Relaxed point defects in AgCuZnSnSe4 (I-4)

Each is one defect in a periodic cell, named by the atoms that it adds and removes. Nearby atoms may have rearranged, and its site needn't be the most stable one. Unless it was free, the lattice is the bulk crystal's, which may come from another functional.

Cu in place of one Se atom (Ag6Cu7Se23Sn6Zn6, charge -1), relaxed in r2SCAN+rVV10:
48
Lattice="2.902 -8.706 -5.7655 2.902 8.706 -5.7655 8.706 -2.902 5.7655" pbc="T T T"
Cu 5.82 -2.829 -8.621
Cu 6.477 1.275 -7.737
Se 10.289 -1.351 -7.336
Se 7.167 -4.246 -7.187
Se 4.731 -1.196 -7.188
Se 4.416 4.324 -7.23
Ag 7.981 2.143 -5.886
Zn 5.972 -5.828 -5.772
Ag 3.115 -2.789 -5.841
Zn 5.872 5.692 -5.759
Ag 3.018 8.53 -5.76
Ag 8.862 -2.827 -5.749
Ag 2.881 2.824 -5.702
Zn 6.004 0.42 -5.556
Se 7.465 -7.087 -4.376
Se 10.145 1.31 -4.418
Se 7.362 4.338 -4.369
Se 4.466 -4.482 -4.336
Se 13.177 -1.361 -4.318
Se 7.26 -1.3 -4.291
Se 4.474 6.976 -4.323
Se 10.169 -4.475 -4.211
Se 4.282 1.344 -4.082
Cu 2.69 -5.441 -3.175
Sn 5.685 -8.46 -2.938
Cu 8.753 0.013 -2.932
Sn 11.547 2.886 -2.923
Cu 8.659 -5.751 -2.758
Sn 5.877 -2.911 -2.825
Sn 11.653 -2.879 -2.823
Cu 2.798 -0.046 -2.793
Sn 5.821 2.966 -2.815
Se 4.207 -1.502 -1.458
Se 7.458 1.467 -1.475
Se 9.993 4.365 -1.49
Se 10.097 -7.191 -1.423
Se 9.975 -1.482 -1.439
Se 1.572 1.498 -1.395
Se 7.2 -4.523 -1.286
Zn 8.758 -8.738 -0.064
Ag 5.893 -0.091 -0.06
Zn 8.66 -3.012 -0.021
Zn 8.707 2.924 0.048
Se 10.175 -4.262 1.458
Se 7.309 -1.619 1.493
Se 10.199 1.637 1.509
Cu 5.749 -2.89 2.837
Sn 8.729 0.03 2.891

Cu in place of one Se atom (Ag6Cu7Se23Sn6Zn6, charge -3), loosely relaxed in r2SCAN+rVV10:
48
Lattice="2.902 -8.706 -5.7655 2.902 8.706 -5.7655 8.706 -2.902 5.7655" pbc="T T T"
Ag 5.876 -0.069 -11.413
Cu 5.833 -2.903 -8.7
Sn 8.552 0.2 -8.545
Cu 5.919 0.769 -7.878
Se 10.365 -1.461 -7.42
Se 4.705 -1.263 -7.301
Se 7.158 -4.243 -7.205
Se 4.647 4.276 -7.087
Ag 7.684 2.055 -6.482
Zn 5.964 -5.792 -5.758
Ag 3.037 -2.783 -5.772
Ag 8.882 -2.806 -5.793
Zn 11.474 0.005 -5.835
Ag 2.975 2.822 -5.756
Zn 5.965 5.676 -5.668
Zn 5.928 0.349 -5.506
Se 9.697 1.313 -4.842
Se 7.482 4.238 -4.417
Se 7.374 -7.102 -4.322
Se 10.074 -4.55 -4.26
Se 4.433 -4.486 -4.328
Se 7.259 -1.313 -4.305
Se 4.495 7.007 -4.313
Se 13.137 -1.238 -4.229
Se 4.294 1.351 -4.031
Cu 8.784 0.074 -3.013
Sn 11.504 2.673 -3.02
Cu 8.737 5.657 -2.967
Sn 11.544 -2.866 -2.893
Cu 3.052 -5.648 -2.815
Sn 5.858 -2.898 -2.837
Sn 5.896 2.978 -2.815
Cu 8.627 -5.754 -2.743
Cu 2.79 -0.055 -2.749
Se 9.938 -1.359 -1.474
Se 7.496 1.435 -1.465
Se 10.06 -7.202 -1.395
Se 4.232 -1.469 -1.419
Se 1.58 1.507 -1.375
Se 10.059 4.389 -1.405
Se 7.218 -4.459 -1.287
Zn 8.715 -2.933 -0.018
Ag 5.894 -0.031 -0.006
Zn 8.73 2.97 0.008
Se 10.201 -4.165 1.435
Se 7.299 -1.615 1.512
Se 10.18 1.59 1.469
Sn 8.71 0.031 2.915

Cu in place of one Se atom (Ag6Cu7Se23Sn6Zn6, charge -2, atomic moments summing to 0.7 μB), loosely relaxed in r2SCAN+rVV10:
48
Lattice="2.902 -8.706 -5.7655 2.902 8.706 -5.7655 8.706 -2.902 5.7655" pbc="T T T"
Ag 5.861 -0.06 -11.369
Cu 5.835 -2.891 -8.674
Sn 8.567 0.177 -8.541
Cu 5.985 0.742 -7.902
Se 10.363 -1.47 -7.422
Se 4.686 -1.23 -7.289
Se 7.173 -4.281 -7.206
Se 4.613 4.298 -7.099
Ag 7.715 2.065 -6.465
Zn 5.946 -5.818 -5.76
Ag 3.019 -2.811 -5.766
Ag 8.862 -2.808 -5.799
Zn 11.454 0.021 -5.837
Ag 2.935 2.867 -5.744
Zn 5.969 5.7 -5.696
Zn 5.95 0.31 -5.503
Se 9.687 1.298 -4.788
Se 7.478 4.254 -4.434
Se 7.346 -7.125 -4.302
Se 4.423 -4.503 -4.331
Se 7.268 -1.328 -4.288
Se 4.506 7.012 -4.301
Se 10.101 -4.516 -4.247
Se 13.102 -1.231 -4.208
Se 4.305 1.365 -4.081
Sn 11.539 2.705 -3.06
Cu 8.755 0.077 -2.973
Cu 8.775 5.649 -2.956
Sn 11.545 -2.856 -2.892
Sn 5.891 2.983 -2.855
Cu 8.625 -5.753 -2.766
Cu 3.035 -5.647 -2.799
Sn 5.845 -2.919 -2.838
Cu 2.817 -0.037 -2.763
Se 9.96 -1.379 -1.484
Se 7.458 1.471 -1.453
Se 10.054 -7.211 -1.407
Se 4.242 -1.459 -1.435
Se 1.572 1.481 -1.377
Se 10.097 4.374 -1.414
Se 7.214 -4.47 -1.296
Zn 8.716 -2.948 -0.038
Ag 5.882 -0.027 0.001
Zn 8.743 2.98 0.009
Se 10.225 -4.143 1.421
Se 7.305 -1.613 1.487
Se 10.163 1.601 1.496
Sn 8.708 0.011 2.92

Cu in place of one Sn atom (Ag6Cu7Se24Sn5Zn6, charge -3), relaxed in r2SCAN+rVV10:
48
Lattice="2.902 -8.706 -5.7655 2.902 8.706 -5.7655 8.706 -2.902 5.7655" pbc="T T T"
Cu 5.903 -2.969 -8.614
Sn 8.692 0.014 -8.634
Cu 5.783 2.895 -8.603
Se 7.204 -4.467 -7.32
Se 4.549 -1.462 -7.248
Se 10.294 -1.463 -7.232
Se 7.113 1.438 -7.179
Se 4.477 4.382 -7.201
Zn 5.866 -5.688 -5.822
Ag 8.614 -2.953 -5.834
Ag 2.921 -2.886 -5.776
Zn 11.607 -0.015 -5.762
Zn 5.691 0.05 -5.663
Ag 2.943 2.831 -5.72
Ag 8.668 2.982 -5.71
Zn 5.924 5.741 -5.683
Se 7.245 -7.146 -4.332
Se 4.344 -4.506 -4.264
Se 10.173 -4.487 -4.339
Se 7.26 -1.316 -4.296
Se 13.056 -1.338 -4.278
Se 10.148 1.287 -4.305
Se 4.37 7.119 -4.303
Se 4.445 1.416 -4.206
Se 7.153 4.386 -4.198
Cu 2.957 0.073 -2.951
Cu 8.708 -5.814 -2.941
Sn 5.793 -2.871 -2.875
Cu 5.799 2.898 -2.888
Cu 8.635 5.737 -2.936
Sn 11.595 -2.943 -2.846
Cu 8.63 0.071 -2.831
Se 7.299 1.548 -1.565
Se 10.026 -7.267 -1.478
Se 7.403 -4.357 -1.489
Se 4.19 -1.439 -1.464
Se 10.002 -1.432 -1.486
Se 1.596 1.47 -1.453
Se 9.996 4.321 -1.467
Ag 5.898 0.025 -0.074
Zn 8.643 2.765 -0.065
Zn 8.696 -2.882 -0.007
Se 10.175 -4.176 1.47
Se 7.23 -1.618 1.494
Se 10.187 1.619 1.465
Sn 8.745 -0.003 2.843
Sn 8.702 -5.802 2.869
Ag 8.705 -2.926 5.736

Cu in place of one Sn atom (Ag6Cu7Se24Sn5Zn6, charge -2, atomic moments summing to 0.8 μB), relaxed in r2SCAN+rVV10:
48
Lattice="2.902 -8.706 -5.7655 2.902 8.706 -5.7655 8.706 -2.902 5.7655" pbc="T T T"
Cu 5.894 -2.973 -8.612
Sn 8.692 0.007 -8.634
Cu 5.793 2.901 -8.612
Se 7.222 -4.464 -7.308
Se 4.537 -1.471 -7.251
Se 10.289 -1.466 -7.23
Se 7.122 1.448 -7.187
Se 4.477 4.374 -7.209
Zn 5.874 -5.713 -5.818
Ag 2.91 -2.888 -5.766
Ag 8.615 -2.938 -5.804
Zn 11.6 -0.014 -5.765
Ag 2.914 8.678 -5.775
Zn 5.699 0.057 -5.699
Ag 2.949 2.835 -5.712
Ag 8.671 2.994 -5.706
Zn 5.924 5.737 -5.71
Se 7.249 -7.159 -4.332
Se 4.357 -4.508 -4.284
Se 10.165 -4.486 -4.331
Se 7.244 -1.3 -4.295
Se 13.06 -1.33 -4.283
Se 10.144 1.302 -4.302
Se 4.379 7.098 -4.302
Se 4.439 1.393 -4.206
Se 7.154 4.397 -4.195
Cu 8.703 -5.819 -2.938
Sn 5.793 -2.883 -2.877
Sn 11.598 -2.931 -2.866
Cu 2.952 0.067 -2.935
Cu 5.786 2.902 -2.905
Cu 8.641 5.739 -2.932
Cu 8.626 0.072 -2.831
Se 7.276 1.563 -1.558
Se 10.024 -7.266 -1.476
Se 7.403 -4.359 -1.489
Se 4.198 -1.442 -1.468
Se 10.005 -1.422 -1.479
Se 1.592 1.464 -1.452
Se 10.009 4.335 -1.469
Ag 5.91 0.008 -0.063
Zn 8.647 2.802 -0.07
Zn 8.697 -2.886 -0.01
Se 10.166 -4.183 1.474
Se 7.237 -1.617 1.492
Se 10.174 1.605 1.46
Sn 8.705 -5.802 2.873
Sn 8.733 -0.008 2.858

Zn in place of one Ag atom (Ag5Cu6Se24Sn6Zn7, charge +1), relaxed in r2SCAN+rVV10:
48
Lattice="2.902 -8.706 -5.7655 2.902 8.706 -5.7655 8.706 -2.902 5.7655" pbc="T T T"
Cu 5.804 -2.872 -8.694
Cu 5.794 2.855 -8.698
Se 7.067 -4.37 -7.26
Se 10.251 -1.455 -7.257
Se 4.513 4.321 -7.251
Se 4.509 -1.458 -7.23
Se 7.088 1.461 -7.209
Ag 8.666 -2.925 -5.792
Ag 2.926 2.882 -5.77
Zn 2.9 8.703 -5.764
Zn 5.792 -5.8 -5.739
Zn 5.785 -0.005 -5.726
Ag 8.698 2.905 -5.743
Se 13.105 -1.401 -4.397
Se 4.29 7.192 -4.385
Se 7.262 -7.124 -4.316
Se 4.344 -4.489 -4.294
Se 10.141 -4.496 -4.316
Se 7.26 -1.32 -4.294
Se 4.331 1.299 -4.254
Se 10.185 1.311 -4.286
Se 7.246 4.514 -4.263
Sn 5.783 -8.657 -2.879
Cu 8.681 -5.787 -2.901
Sn 11.606 -2.951 -2.882
Sn 5.802 -2.901 -2.878
Cu 8.707 0.001 -2.899
Sn 5.798 2.899 -2.869
Cu 2.855 -0.007 -2.848
Se 9.999 -7.244 -1.479
Se 7.385 -4.354 -1.46
Se 10.052 -1.451 -1.498
Se 4.219 -1.446 -1.456
Se 7.442 1.486 -1.472
Se 1.499 1.389 -1.379
Se 10.108 4.404 -1.382
Zn 8.689 -8.708 -0.044
Ag 11.614 -5.815 -0.021
Zn 2.912 -2.915 -0.022
Zn 8.724 -2.898 -0.029
Ag 5.839 0.015 -0.034
Zn 8.728 2.895 0.048
Se 10.176 -4.205 1.449
Se 7.252 -1.61 1.446
Se 10.168 1.543 1.487
Sn 8.761 -5.806 2.872
Cu 5.837 -2.899 2.906
Sn 8.659 -0.011 2.879

Zn in place of one Sn atom (Ag6Cu6Se24Sn5Zn7, charge -2), relaxed in r2SCAN+rVV10:
48
Lattice="2.902 -8.706 -5.7655 2.902 8.706 -5.7655 8.706 -2.902 5.7655" pbc="T T T"
Cu 5.863 -2.948 -8.634
Sn 8.692 0.009 -8.641
Cu 5.797 2.901 -8.624
Se 7.181 -4.429 -7.305
Se 4.535 -1.449 -7.241
Se 10.296 -1.447 -7.232
Se 7.113 1.439 -7.198
Se 4.484 4.369 -7.21
Zn 5.858 -5.724 -5.824
Ag 2.922 -2.89 -5.776
Ag 8.651 -2.941 -5.82
Zn 5.732 0.041 -5.68
Ag 2.936 2.849 -5.725
Ag 8.667 2.955 -5.724
Zn 5.886 5.744 -5.688
Se 7.241 -7.135 -4.322
Se 4.358 -4.506 -4.286
Se 10.172 -4.489 -4.326
Se 7.262 -1.325 -4.299
Se 13.055 -1.327 -4.282
Se 10.157 1.304 -4.303
Se 4.361 7.12 -4.304
Se 4.42 1.377 -4.224
Se 7.185 4.418 -4.211
Cu 8.704 -5.808 -2.929
Sn 5.798 -2.885 -2.877
Sn 11.6 -2.93 -2.857
Cu 2.937 0.042 -2.926
Cu 8.657 0.047 -2.86
Zn 5.798 2.892 -2.871
Sn 11.608 2.899 -2.882
Cu 8.661 5.767 -2.914
Se 10.028 -7.26 -1.48
Se 7.398 -4.358 -1.477
Se 4.187 -1.464 -1.461
Se 10.009 -1.441 -1.48
Se 1.591 1.462 -1.463
Se 7.326 1.513 -1.537
Se 10.007 4.333 -1.467
Ag 5.847 0.015 -0.062
Zn 8.656 2.807 -0.057
Zn 8.71 -8.708 0.002
Zn 8.698 -2.888 -0.002
Se 10.161 -4.201 1.472
Se 7.24 -1.598 1.482
Se 10.17 1.606 1.46
Sn 8.733 0 2.855
Ag 8.705 -2.914 5.745

Sn in place of one Ag atom (Ag5Cu6Se24Sn7Zn6, charge +3), loosely relaxed in r2SCAN+rVV10:
48
Lattice="2.902 -8.706 -5.7655 2.902 8.706 -5.7655 8.706 -2.902 5.7655" pbc="T T T"
Cu 5.781 -2.888 -8.683
Se 7.061 -4.371 -7.265
Se 10.248 -1.48 -7.25
Se 4.527 -1.466 -7.218
Se 7.077 1.464 -7.172
Se 4.509 4.306 -7.243
Ag 2.912 -2.902 -5.783
Ag 8.635 -2.915 -5.799
Ag 2.918 2.876 -5.779
Zn 5.838 -5.747 -5.669
Zn 5.773 -0.013 -5.691
Ag 8.706 2.906 -5.739
Se 7.3 -7.132 -4.326
Se 4.333 -4.477 -4.288
Se 10.111 -4.479 -4.327
Se 7.254 -1.325 -4.293
Se 13.06 -1.345 -4.308
Se 4.32 1.318 -4.258
Se 10.168 1.283 -4.288
Se 7.245 4.504 -4.259
Se 4.348 7.136 -4.321
Cu 2.931 -5.842 -2.895
Cu 8.676 -5.773 -2.901
Sn 5.815 -2.901 -2.872
Cu 2.898 -0.023 -2.868
Cu 8.696 -0.024 -2.903
Sn 5.795 2.89 -2.864
Sn 5.837 -8.581 -2.807
Sn 11.54 -3.017 -2.795
Se 9.993 -7.219 -1.468
Se 7.379 -4.364 -1.456
Se 4.239 -1.431 -1.453
Se 10.032 -1.442 -1.48
Se 1.576 1.448 -1.456
Se 7.462 1.487 -1.498
Se 10.039 4.339 -1.46
Zn 8.644 -8.68 -0.09
Zn 2.986 -2.958 -0.083
Ag 5.876 0.024 -0.063
Zn 8.705 -2.905 -0.037
Zn 8.664 2.855 0.099
Se 10.189 -4.18 1.434
Se 7.238 -1.617 1.433
Se 10.177 1.548 1.466
Sn 8.828 -5.86 2.781
Sn 8.589 0.045 2.816
Cu 5.817 -2.885 2.875
Sn 8.704 -2.903 5.753

Sn in place of one Ag atom (Ag5Cu6Se24Sn7Zn6, charge +2, atomic moments summing to 0.7 μB), loosely relaxed in r2SCAN+rVV10:
48
Lattice="2.902 -8.706 -5.7655 2.902 8.706 -5.7655 8.706 -2.902 5.7655" pbc="T T T"
Cu 5.77 -2.911 -8.66
Se 7.107 -4.347 -7.245
Se 4.51 -1.454 -7.227
Se 10.298 -1.474 -7.231
Se 7.101 1.443 -7.202
Se 4.498 4.323 -7.23
Ag 2.913 -2.897 -5.775
Ag 8.684 -2.898 -5.779
Zn 5.842 -5.742 -5.707
Zn 5.795 -0.013 -5.725
Se 7.278 -7.121 -4.312
Se 4.345 -4.479 -4.295
Se 10.126 -4.492 -4.313
Se 7.254 -1.324 -4.297
Se 4.341 1.314 -4.297
Se 10.144 1.291 -4.3
Se 7.262 4.471 -4.284
Se 12.983 -1.269 -4.224
Se 4.433 7.055 -4.237
Cu 2.941 -5.812 -2.88
Cu 8.681 -5.785 -2.892
Sn 5.808 -2.899 -2.875
Cu 2.917 -0.029 -2.9
Cu 8.681 -0.004 -2.897
Sn 5.791 2.893 -2.878
Sn 5.857 -8.635 -2.814
Sn 11.535 -2.976 -2.805
Se 10.003 -7.223 -1.461
Se 7.383 -4.354 -1.462
Se 4.215 -1.451 -1.461
Se 9.996 -1.442 -1.466
Se 1.649 1.532 -1.543
Se 7.396 1.453 -1.478
Se 9.981 4.273 -1.533
Zn 8.662 -8.677 -0.052
Ag 5.812 -5.808 -0.007
Zn 2.969 -2.964 -0.048
Zn 8.692 -2.904 -0.014
Sn 0.011 0.006 0
Ag 5.817 -0.007 -0.023
Ag 11.608 -0.029 -0.019
Zn 8.655 2.857 0.047
Se 10.168 -4.198 1.445
Se 10.172 1.577 1.441
Se 7.246 -1.599 1.453
Sn 8.785 -5.866 2.8
Sn 8.631 0.062 2.821
Cu 5.798 -2.889 2.855

Sn in place of one Cu atom (Ag6Cu5Se24Sn7Zn6, charge +3), loosely relaxed in r2SCAN+rVV10:
48
Lattice="2.902 -8.706 -5.7655 2.902 8.706 -5.7655 8.706 -2.902 5.7655" pbc="T T T"
Cu 5.81 -2.939 -8.656
Se 7.121 -4.347 -7.226
Se 4.539 -1.465 -7.235
Se 10.305 -1.468 -7.228
Se 7.203 1.383 -7.152
Se 4.38 4.43 -7.143
Zn 5.863 -5.895 -5.861
Ag 8.711 -2.914 -5.788
Zn 5.708 -0.047 -5.663
Se 4.45 -4.395 -4.386
Se 12.969 -1.445 -4.387
Se 7.293 -7.084 -4.314
Se 10.149 -4.496 -4.335
Se 7.279 -1.319 -4.322
Se 4.334 1.334 -4.274
Se 10.148 1.266 -4.303
Se 7.28 4.468 -4.267
Se 4.346 7.089 -4.285
Sn 5.914 -8.768 -2.992
Sn 2.882 -5.798 -2.909
Cu 8.727 -5.784 -2.905
Cu 2.877 0.036 -2.89
Cu 8.668 0.01 -2.898
Sn 11.501 -3.017 -2.763
Sn 5.886 -2.796 -2.762
Sn 5.811 2.892 -2.849
Se 10.042 -7.231 -1.492
Se 7.429 -4.361 -1.462
Se 4.165 -1.427 -1.466
Se 9.977 -1.436 -1.47
Se 1.549 1.446 -1.477
Se 7.397 1.435 -1.457
Se 9.977 4.349 -1.448
Zn 8.675 -8.621 -0.095
Ag 0.055 -0.082 -0.052
Ag 5.87 -5.758 0.041
Ag 11.566 -5.747 -0.04
Zn 8.694 -2.882 0.03
Ag 11.541 -0.065 0.035
Ag 5.798 -0.008 -0.021
Zn 8.703 2.86 0.014
Zn 3.002 -2.868 0.087
Se 10.172 -4.193 1.467
Se 7.234 -1.584 1.461
Se 10.172 1.593 1.465
Sn 8.596 -5.708 2.782
Sn 8.701 0.002 2.849
Cu 5.819 -2.896 2.875

Sn in place of one Zn atom (Ag6Cu6Se24Sn7Zn5, charge +2), loosely relaxed in r2SCAN+rVV10:
48
Lattice="2.902 -8.706 -5.7655 2.902 8.706 -5.7655 8.706 -2.902 5.7655" pbc="T T T"
Cu 5.849 -2.944 -8.697
Se 4.43 -1.524 -7.33
Se 7.171 1.527 -7.328
Se 7.098 -4.353 -7.21
Se 10.328 -1.457 -7.225
Se 4.482 4.36 -7.226
Zn 5.807 -5.835 -5.758
Ag 8.734 -2.923 -5.819
Sn 5.799 0.005 -5.765
Zn 5.781 5.805 -5.758
Se 7.278 -7.113 -4.305
Se 4.355 -4.512 -4.312
Se 10.139 -4.507 -4.31
Se 13.072 -1.33 -4.329
Se 10.161 1.303 -4.306
Se 7.265 4.512 -4.313
Se 4.334 7.131 -4.316
Se 7.329 -1.371 -4.212
Se 4.279 1.359 -4.187
Sn 11.525 -2.835 -2.956
Sn 5.887 -8.772 -2.949
Cu 2.831 -5.757 -2.935
Cu 8.718 -5.819 -2.896
Sn 11.591 2.899 -2.876
Sn 5.744 -2.976 -2.802
Cu 2.843 -0.055 -2.845
Cu 8.729 0.05 -2.846
Sn 5.875 2.982 -2.81
Se 10.026 -7.253 -1.47
Se 7.417 -4.374 -1.467
Se 1.595 1.458 -1.473
Se 10.012 4.351 -1.477
Se 9.986 -1.451 -1.445
Se 4.21 -1.449 -1.441
Se 7.395 1.456 -1.433
Zn 8.723 -8.688 0
Ag 5.833 -5.786 0.026
Ag 11.589 -5.832 0.028
Zn 8.686 -2.92 0.031
Ag 5.815 -0.011 0.005
Ag 11.596 0.008 -0.03
Zn 8.733 2.914 0.008
Se 10.148 -4.235 1.465
Se 7.257 -1.59 1.469
Se 10.159 1.579 1.466
Cu 5.815 -2.902 2.866
Sn 8.699 -0.004 2.884
Ag 8.706 -2.905 5.711

Sn in place of one Zn atom (Ag6Cu6Se24Sn7Zn5, charge +1, atomic moments summing to 0.7 μB), relaxed in r2SCAN+rVV10:
48
Lattice="2.902 -8.706 -5.7655 2.902 8.706 -5.7655 8.706 -2.902 5.7655" pbc="T T T"
Cu 5.835 -2.937 -8.726
Se 4.451 -1.565 -7.329
Se 7.159 1.535 -7.34
Se 7.03 -4.287 -7.18
Se 10.341 -1.441 -7.238
Se 4.474 4.365 -7.221
Ag 8.757 -2.922 -5.851
Sn 5.808 -0.027 -5.759
Zn 5.797 5.803 -5.764
Zn 5.8 -5.818 -5.749
Ag 2.891 -2.933 -5.727
Ag 8.72 2.906 -5.736
Se 7.285 -7.099 -4.31
Se 4.347 -4.519 -4.281
Se 10.114 -4.529 -4.341
Se 13.079 -1.321 -4.341
Se 10.172 1.301 -4.318
Se 7.265 4.511 -4.318
Se 4.332 7.116 -4.336
Se 7.387 -1.391 -4.199
Se 4.306 1.353 -4.169
Sn 5.875 -8.76 -2.96
Cu 2.807 -5.756 -2.931
Cu 8.715 -5.804 -2.89
Sn 11.512 -2.856 -2.936
Cu 8.73 0.067 -2.862
Sn 11.586 2.902 -2.878
Sn 5.768 -2.963 -2.812
Cu 2.848 -0.045 -2.849
Sn 5.851 3.007 -2.751
Se 10.03 -7.241 -1.479
Se 7.416 -4.374 -1.45
Se 4.212 -1.444 -1.451
Se 1.599 1.459 -1.468
Se 9.995 4.345 -1.473
Se 9.955 -1.418 -1.443
Se 7.409 1.42 -1.432
Zn 8.743 -8.686 -0.007
Zn 8.693 -2.897 0.028
Ag 5.814 -0.02 0.016
Ag 11.618 -0.032 -0.029
Zn 8.715 2.888 0.007
Se 10.173 1.569 1.446
Se 10.148 -4.228 1.468
Se 7.256 -1.594 1.49
Cu 5.8 -2.912 2.864
Sn 8.714 0.006 2.878
Ag 8.7 -2.91 5.709

Zn in place of one Cu atom (Ag16Cu15Se64Sn16Zn17, charge +1), relaxed in r2SCAN+rVV10:
128
Lattice="0 -11.608 -11.5311 -11.608 0 -11.5311 11.608 0 -11.5311" pbc="T T T"
Se 1.345 -10.189 -30.271
Ag -2.928 -8.729 -28.798
Se -1.445 -10.291 -27.352
Se 4.364 -10.302 -27.356
Se 1.445 -7.123 -27.353
Sn -5.802 -8.714 -25.938
Sn 0 -8.707 -25.923
Sn 5.8 -8.7 -25.94
Cu -2.903 -5.805 -25.941
Cu 2.906 -5.806 -25.941
Se -4.206 -10.161 -24.529
Se 1.595 -10.168 -24.529
Se 7.393 -10.168 -24.536
Se 4.208 -7.252 -24.528
Se -1.594 -7.246 -24.529
Se 1.591 -4.367 -24.534
Zn -8.684 -8.734 -23.099
Zn -2.897 -8.704 -23.062
Zn 2.897 -8.709 -23.063
Ag -5.799 -5.805 -23.054
Zn -2.897 -2.913 -23.068
Ag 0 -11.606 -23.049
Ag 0.001 -5.808 -23.05
Se 10.114 -10.052 -21.619
Se -7.243 -10.005 -21.602
Se -1.455 -10.016 -21.597
Se 4.339 -10.024 -21.599
Se -4.338 -7.389 -21.598
Se 1.456 -7.398 -21.596
Se 7.244 -7.408 -21.601
Se -1.457 -4.218 -21.596
Se 4.348 -4.211 -21.592
Se 1.455 -1.608 -21.602
Sn -2.9 -11.605 -20.18
Cu -5.784 -8.7 -20.179
Cu -0.001 -8.706 -20.178
Cu 5.784 -8.711 -20.178
Zn 11.6 -8.712 -20.177
Sn -2.898 -5.804 -20.167
Sn 2.9 -5.806 -20.181
Cu 0.002 -2.919 -20.178
Cu 5.803 -2.901 -20.166
Sn -8.682 -5.774 -20.124
Sn -2.931 -0.036 -20.126
Se -4.489 -10.15 -18.767
Se 1.307 -10.15 -18.767
Se 7.096 -10.15 -18.762
Se -7.097 -7.265 -18.761
Se -1.306 -7.263 -18.767
Se 4.491 -7.26 -18.768
Se 1.315 -4.352 -18.765
Se 7.12 -4.355 -18.757
Se -4.496 -4.344 -18.769
Se -1.296 -1.473 -18.76
Se 4.489 -1.448 -18.758
Se 10.26 -7.226 -18.739
Zn -5.793 -11.6 -17.298
Zn -0.001 -11.605 -17.305
Ag -8.683 -8.686 -17.27
Ag -2.896 -8.706 -17.291
Ag 2.899 -8.706 -17.294
Zn -11.581 -5.781 -17.266
Zn -5.788 -5.794 -17.288
Zn 0.002 -5.808 -17.306
Zn 5.792 -5.812 -17.297
Ag -8.698 -2.896 -17.276
Ag -2.909 -2.909 -17.278
Ag 2.899 -2.905 -17.286
Ag 8.71 -2.898 -17.284
Zn -5.821 -0.011 -17.287
Zn -0.027 -0.024 -17.265
Se -1.446 -10.3 -15.833
Se 4.353 -10.292 -15.829
Se -4.354 -7.121 -15.829
Se 1.447 -7.114 -15.835
Se 7.242 -7.113 -15.826
Se -7.246 -4.495 -15.826
Se -1.44 -4.496 -15.833
Se 4.36 -4.491 -15.831
Se 10.162 -4.488 -15.823
Se -4.362 -1.312 -15.827
Se 1.445 -1.319 -15.823
Se 7.247 -1.314 -15.832
Sn 0 -8.706 -14.424
Cu -2.902 -5.8 -14.418
Cu 2.901 -5.803 -14.417
Sn -11.601 -2.898 -14.404
Sn -5.804 -2.902 -14.407
Sn -0.008 -2.907 -14.404
Sn 5.803 -2.903 -14.407
Cu -2.907 0 -14.41
Cu 2.901 -0.002 -14.409
Se 1.589 -10.166 -13.01
Se -1.589 -7.246 -13.009
Se 4.213 -7.245 -13.004
Se -4.21 -4.36 -13.004
Se 1.595 -4.362 -13.002
Se 7.396 -4.361 -13
Se -7.397 -1.444 -13.003
Se -1.59 -1.438 -13.002
Se 4.209 -1.448 -12.998
Se 10.009 -1.447 -13.002
Zn -2.925 -8.679 -11.569
Ag -5.812 -5.795 -11.531
Ag -0.018 -5.789 -11.534
Zn -8.695 -2.917 -11.55
Zn -2.912 -2.887 -11.549
Zn 2.893 -2.897 -11.536
Ag -11.588 -0.021 -11.541
Ag -5.795 -0.007 -11.531
Ag 5.798 0 -11.524
Se 1.49 -7.369 -10.083
Se -1.455 -4.198 -10.071
Se 4.341 -4.22 -10.07
Se -4.347 -1.593 -10.059
Se 1.458 -1.589 -10.063
Se 7.262 -1.591 -10.071
Sn -2.935 -5.778 -8.694
Cu 5.801 -2.904 -8.655
Sn -8.674 -0.025 -8.695
Cu -0.004 -2.884 -8.645
Sn 2.899 0 -8.636
Se 1.296 -4.332 -7.228
Se -1.315 -1.452 -7.233
Se 4.495 -1.462 -7.238
Se 1.44 -1.31 -4.302
Cu -2.903 -0.001 -2.886
Cu 2.901 -0.004 -2.886
